Relaxed structures: F-43m BeTe(110) on C2/c Nb2O5(100)

5 cells of BeTe(110) on 4 of Nb2O5(100), with [001] along [001]; the film is strained by −1.8% and −2.4% in the plane and +1.1% along its normal. The learned potential PET-MAD placed the film on the substrate, for up to three pairs of terminations. DFT then relaxed up to 6 Å on each side of the interface, with the rest of the substrate held and the rest of the film rigid, and the same atoms of each slab alone.

The interface (50 Be, 48 Nb, 120 O and 50 Te atoms), relaxed in r2SCAN+rVV10:
268
Lattice="0 5.5447 0 -19.4721 0 0 0 0 51.2" pbc="T T F"
O -14.744 2.349 6.528
O -9.876 2.349 6.528
O -5.008 2.349 6.528
O -0.14 2.349 6.528
O -19.331 5.122 6.532
O -14.463 5.122 6.532
O -9.595 5.122 6.532
O -4.726 5.122 6.532
Nb -15.691 0.767 7.33
Nb -10.822 0.767 7.33
Nb -5.954 0.767 7.33
Nb -1.086 0.767 7.33
O -17.141 2.125 7.314
O -12.273 2.125 7.314
O -7.405 2.125 7.314
O -2.537 2.125 7.314
Nb -18.395 3.539 7.329
Nb -13.527 3.539 7.329
Nb -8.659 3.539 7.329
Nb -3.791 3.539 7.329
O -16.935 4.896 7.311
O -12.067 4.896 7.311
O -7.199 4.896 7.311
O -2.331 4.896 7.311
O -15.119 0.87 9.12
O -10.251 0.87 9.12
O -5.383 0.87 9.12
O -0.515 0.87 9.12
O -18.959 3.641 9.121
O -14.091 3.641 9.121
O -9.223 3.641 9.121
O -4.355 3.641 9.121
O -17.32 0.005 10.457
O -12.452 0.005 10.457
O -7.583 0.005 10.457
O -2.716 0.005 10.457
O -16.758 2.777 10.457
O -11.89 2.777 10.457
O -7.022 2.777 10.457
O -2.154 2.777 10.457
Nb -15.787 1.32 10.858
Nb -10.919 1.32 10.858
Nb -6.051 1.32 10.858
Nb -1.183 1.32 10.858
Nb -18.288 4.093 10.858
Nb -13.42 4.093 10.858
Nb -8.552 4.093 10.858
Nb -3.684 4.093 10.858
O -19.12 2.2 11.664
O -14.252 2.2 11.664
O -9.384 2.2 11.664
O -4.516 2.2 11.664
O -14.956 4.972 11.664
O -10.088 4.972 11.664
O -5.22 4.972 11.664
O -0.352 4.972 11.664
O -16.686 1.142 12.756
O -11.818 1.142 12.756
O -6.95 1.142 12.756
O -2.082 1.142 12.756
O -17.39 3.915 12.756
O -12.522 3.915 12.756
O -7.654 3.915 12.756
O -2.786 3.915 12.756
Nb -18.213 2.033 13.571
Nb -13.345 2.033 13.571
Nb -8.477 2.033 13.571
Nb -3.609 2.033 13.571
Nb -15.863 4.805 13.571
Nb -10.995 4.805 13.571
Nb -6.127 4.805 13.571
Nb -1.259 4.805 13.571
O -19.196 0.571 13.953
O -14.328 0.571 13.953
O -9.46 0.571 13.953
O -4.592 0.571 13.953
O -14.88 3.344 13.953
O -10.012 3.344 13.953
O -5.144 3.344 13.953
O -0.276 3.344 13.953
O -17.524 2.5 15.293
O -12.656 2.5 15.293
O -7.788 2.5 15.293
O -2.92 2.5 15.293
O -16.552 5.272 15.293
O -11.684 5.272 15.293
O -6.816 5.272 15.293
O -1.948 5.272 15.293
O -14.88 1.657 16.632
O -10.012 1.657 16.632
O -5.144 1.657 16.632
O -0.276 1.657 16.632
O -19.196 4.429 16.632
O -14.328 4.429 16.632
O -9.46 4.429 16.632
O -4.592 4.429 16.632
Nb -15.863 0.195 17.014
Nb -10.995 0.195 17.014
Nb -6.127 0.195 17.014
Nb -1.259 0.195 17.014
Nb -18.213 2.967 17.014
Nb -13.345 2.967 17.014
Nb -8.477 2.967 17.014
Nb -3.609 2.967 17.014
O -17.39 1.086 17.83
O -12.522 1.086 17.83
O -7.654 1.086 17.83
O -2.786 1.086 17.83
O -16.686 3.858 17.83
O -11.818 3.858 17.83
O -6.95 3.858 17.83
O -2.082 3.858 17.83
O -10.073 0.016 18.926
O -5.223 0.029 18.922
O -0.36 0.043 18.917
O -19.134 2.816 18.915
O -14.236 2.79 18.946
O -9.383 2.797 18.923
O -4.52 2.805 18.919
O -14.955 0.019 18.959
Nb -18.273 0.917 19.711
Nb -8.552 0.926 19.691
Nb -3.699 0.931 19.707
Nb -15.77 3.687 19.738
Nb -1.19 3.696 19.71
Nb -13.426 0.943 19.796
Nb -10.899 3.712 19.789
Nb -6.043 3.699 19.773
O -16.75 2.197 20.073
O -11.874 2.237 20.13
O -7.046 2.244 20.141
O -2.163 2.241 20.145
O -17.355 4.983 20.141
O -7.548 5.025 20.123
O -2.741 5.009 20.107
O -12.4 5.019 20.176
O -9.308 1.32 21.433
O -4.446 1.366 21.436
O -18.93 1.517 21.428
O -14.019 1.381 21.521
O -15.263 3.994 21.511
O -10.103 4.009 21.508
O -5.341 4.03 21.513
O -0.587 4.264 21.45
O -6.987 0.252 22.856
O -12.082 2.915 23.049
O -2.732 3.197 23.04
O -11.608 0.179 23.112
O -16.86 0.263 23.089
Nb -8.54 1.333 23.123
O -7.346 2.907 23.077
O -2.256 0.497 23.156
Nb -3.845 1.484 23.195
Nb -18.451 1.6 23.229
Nb -1.29 4.357 23.188
Nb -13.128 1.197 23.295
Nb -6.032 4.258 23.3
Nb -15.828 4.377 23.312
Nb -10.661 4.075 23.356
O -16.898 2.821 23.61
O -14.12 5.11 23.596
O -19.327 0.139 23.889
O -0.171 2.913 23.855
O -9.233 5.341 23.93
O -4.647 5.468 23.93
O -9.584 2.521 24.339
O -4.987 2.592 24.352
O -13.504 1.797 24.974
Be -9.336 2.901 25.873
Be -5.097 2.902 25.902
Te -7.195 4.181 26.114
Be -13.281 2.637 26.233
Te -15.162 4.181 26.327
Te -11.36 4.18 26.252
Te -3.085 4.25 26.256
Te -18.846 4.21 26.53
Be -16.994 2.997 27.041
Be -1.292 3.026 27.001
Te -9.179 1.394 28.085
Te -5.243 1.403 28.113
Be -7.2 5.527 28.168
Te -13.095 1.371 28.346
Be -11.126 5.532 28.266
Be -3.356 5.478 28.332
Be -14.989 5.489 28.396
Te -16.957 1.27 28.547
Te -1.382 1.284 28.513
Be -18.908 5.459 28.543
Be -9.162 2.682 30.229
Be -5.313 2.672 30.251
Te -11.1 4.136 30.305
Te -7.232 4.148 30.259
Be -13.038 2.707 30.356
Be -1.43 2.729 30.433
Te -14.991 4.104 30.381
Te -3.381 4.116 30.355
Be -16.944 2.732 30.45
Te -18.921 4.072 30.467
Te -16.966 1.34 32.37
Te -13.072 1.34 32.37
Te -9.178 1.34 32.37
Te -5.283 1.34 32.37
Te -1.389 1.34 32.37
Be -18.914 5.473 32.37
Be -15.019 5.473 32.37
Be -11.125 5.473 32.37
Be -7.23 5.473 32.37
Be -3.336 5.473 32.37
Be -16.966 2.701 34.388
Be -13.072 2.701 34.388
Be -9.178 2.701 34.388
Be -5.283 2.701 34.388
Be -1.389 2.701 34.388
Te -18.914 4.113 34.388
Te -15.019 4.113 34.388
Te -11.125 4.113 34.388
Te -7.23 4.113 34.388
Te -3.336 4.113 34.388
Te -16.966 1.34 36.407
Te -13.072 1.34 36.407
Te -9.178 1.34 36.407
Te -5.283 1.34 36.407
Te -1.389 1.34 36.407
Be -18.914 5.473 36.407
Be -15.019 5.473 36.407
Be -11.125 5.473 36.407
Be -7.23 5.473 36.407
Be -3.336 5.473 36.407
Be -16.966 2.701 38.425
Be -13.072 2.701 38.425
Be -9.178 2.701 38.425
Be -5.283 2.701 38.425
Be -1.389 2.701 38.425
Te -18.914 4.113 38.425
Te -15.019 4.113 38.425
Te -11.125 4.113 38.425
Te -7.23 4.113 38.425
Te -3.336 4.113 38.425
Te -16.965 1.354 40.447
Te -13.07 1.354 40.447
Te -9.176 1.354 40.447
Te -5.282 1.354 40.447
Te -1.387 1.354 40.447
Be -18.912 5.485 40.412
Be -15.018 5.485 40.412
Be -11.123 5.485 40.412
Be -7.229 5.485 40.412
Be -3.334 5.485 40.412
Te -18.911 4.116 42.419
Te -15.017 4.116 42.419
Te -11.123 4.116 42.419
Te -7.228 4.116 42.419
Te -3.334 4.116 42.419
Be -16.965 2.687 42.521
Be -13.07 2.687 42.521
Be -9.176 2.687 42.521
Be -5.281 2.687 42.521
Be -1.387 2.687 42.521
Be -18.91 0.351 43.977
Be -15.016 0.351 43.977
Be -11.121 0.351 43.977
Be -7.227 0.351 43.977
Be -3.332 0.351 43.977
Te -16.963 1.474 44.644
Te -13.069 1.474 44.644
Te -9.174 1.474 44.644
Te -5.28 1.474 44.644
Te -1.385 1.474 44.644

The strained slab of F-43m BeTe(110) alone (50 Be and 50 Te atoms), relaxed in r2SCAN+rVV10:
100
Lattice="0 5.5447 0 -19.4721 0 0 0 0 32" pbc="T T F"
Te -18.942 4.202 6.753
Te -15.048 4.201 6.753
Te -11.153 4.2 6.754
Te -7.259 4.2 6.755
Te -3.365 4.201 6.754
Be -16.996 3.081 7.422
Be -13.102 3.081 7.422
Be -9.207 3.08 7.424
Be -5.313 3.081 7.423
Be -1.418 3.082 7.423
Be -18.941 5.417 8.875
Be -15.046 5.417 8.875
Be -11.153 5.416 8.875
Be -7.258 5.417 8.876
Be -3.363 5.415 8.876
Te -16.993 1.299 8.977
Te -13.098 1.3 8.977
Te -9.206 1.298 8.978
Te -5.309 1.298 8.977
Te -1.416 1.3 8.977
Te -18.94 4.079 10.949
Te -15.046 4.08 10.949
Te -11.152 4.079 10.949
Te -7.259 4.08 10.95
Be -16.994 2.666 10.984
Be -13.099 2.666 10.984
Be -9.206 2.665 10.984
Be -5.313 2.665 10.984
Be -1.417 2.666 10.984
Te -3.364 4.078 10.95
Te -16.995 1.293 12.972
Te -13.101 1.293 12.972
Te -9.206 1.293 12.972
Te -5.312 1.293 12.972
Te -1.417 1.293 12.972
Be -18.942 5.426 12.973
Be -15.048 5.426 12.973
Be -11.153 5.426 12.973
Be -7.259 5.426 12.973
Be -3.365 5.426 12.973
Be -16.995 2.654 14.991
Be -13.101 2.654 14.991
Be -9.206 2.654 14.991
Be -5.312 2.654 14.991
Be -1.417 2.654 14.991
Te -18.942 4.066 14.991
Te -15.048 4.066 14.991
Te -11.154 4.066 14.991
Te -7.259 4.066 14.991
Te -3.365 4.066 14.991
Te -16.995 1.293 17.009
Te -13.101 1.293 17.009
Te -9.206 1.293 17.009
Te -5.312 1.293 17.009
Te -1.417 1.293 17.009
Be -18.942 5.426 17.01
Be -15.048 5.426 17.01
Be -11.153 5.426 17.01
Be -7.259 5.426 17.01
Be -3.365 5.426 17.01
Be -16.995 2.654 19.028
Be -13.101 2.654 19.028
Be -9.206 2.654 19.028
Be -5.312 2.654 19.028
Be -1.417 2.654 19.028
Te -18.942 4.066 19.028
Te -15.048 4.066 19.028
Te -11.154 4.066 19.028
Te -7.259 4.066 19.028
Te -3.365 4.066 19.028
Te -16.994 1.306 21.049
Te -13.099 1.306 21.049
Te -9.205 1.306 21.049
Te -5.311 1.306 21.049
Te -1.416 1.306 21.049
Be -18.941 5.438 21.015
Be -15.047 5.438 21.015
Be -11.152 5.438 21.015
Be -7.258 5.438 21.015
Be -3.363 5.438 21.015
Te -18.94 4.068 23.021
Te -15.046 4.068 23.021
Te -11.151 4.068 23.021
Te -7.257 4.068 23.021
Te -3.362 4.068 23.021
Be -16.994 2.64 23.123
Be -13.099 2.64 23.123
Be -9.205 2.64 23.123
Be -5.31 2.64 23.123
Be -1.416 2.64 23.123
Be -18.939 0.304 24.58
Be -15.044 0.304 24.58
Be -11.15 0.304 24.58
Be -7.256 0.304 24.58
Be -3.361 0.304 24.58
Te -16.992 1.427 25.247
Te -13.097 1.427 25.247
Te -9.203 1.427 25.247
Te -5.309 1.427 25.247
Te -1.414 1.427 25.247
